Relaxed structures: Fm-3m HfO2(111) on Pmc21 AlGaN2(010) [wurtzite (10-10)]

3 cells of HfO2(111) on 2 of AlGaN2(010), with [11-2] along [10-1]; the film is strained by +1.8% and −4.8% in the plane and +2.1% along its normal. The learned potential PET-MAD placed the film on the substrate, for up to three pairs of terminations. DFT then relaxed up to 6 Å on each side of the interface, with the rest of the substrate held and the rest of the film rigid, and the same atoms of each slab alone.

The strained slab of Fm-3m HfO2(111) alone (21 Hf and 42 O atoms), relaxed in r2SCAN+rVV10:
63
Lattice="3.1415 5.0877 0 -3.1415 5.0877 0 0 0 33.6" pbc="T T F"
O -0.779 1.34 7.076
O -0.775 4.732 7.075
O -0.779 8.124 7.076
Hf 0.127 3.036 7.919
Hf 0.127 6.428 7.92
Hf 0.126 9.82 7.921
O -1.866 3.038 8.675
O 1.276 4.732 8.676
O -1.866 6.427 8.675
O 0.122 3.036 10.086
O 0.123 6.428 10.086
O 0.122 9.82 10.088
Hf 1.185 4.732 10.851
Hf -1.956 6.428 10.85
Hf 1.186 8.124 10.85
O -0.906 4.732 11.612
O 2.235 6.428 11.613
O -0.906 8.124 11.613
O 1.09 4.732 13.074
O -2.052 6.428 13.074
O 1.09 8.124 13.074
Hf -0.982 4.732 13.832
Hf 2.159 6.428 13.832
Hf -0.982 8.124 13.832
O 0.086 3.036 14.589
O 0.086 6.428 14.589
O 0.086 9.82 14.589
O -1.005 4.732 16.043
O 2.137 6.428 16.043
O -1.005 8.124 16.043
Hf 0.065 3.036 16.8
Hf 0.065 6.428 16.8
Hf 0.065 9.82 16.8
O 1.133 4.732 17.558
O -2.008 6.428 17.558
O 1.133 8.124 17.558
O 0.042 3.036 19.011
O 0.042 6.428 19.011
O 0.042 9.82 19.011
Hf 1.112 4.732 19.769
Hf -2.03 6.428 19.769
Hf 1.112 8.124 19.769
O -0.961 4.732 20.526
O 2.18 6.428 20.526
O -0.961 8.124 20.526
O 1.041 4.731 21.986
O -2.1 6.427 21.986
O 1.041 8.123 21.986
Hf -1.053 4.73 22.747
Hf 2.089 6.426 22.747
Hf -1.053 8.122 22.747
O 0.011 3.036 23.514
O 0.011 6.428 23.514
O 0.011 9.82 23.514
O -1.141 4.731 24.923
O 2 6.427 24.923
O -1.141 8.123 24.923
Hf 0.017 3.036 25.677
Hf 0.017 6.428 25.677
Hf 0.017 9.819 25.677
O 0.908 4.731 26.53
O -2.234 6.427 26.53
O 0.908 8.123 26.53
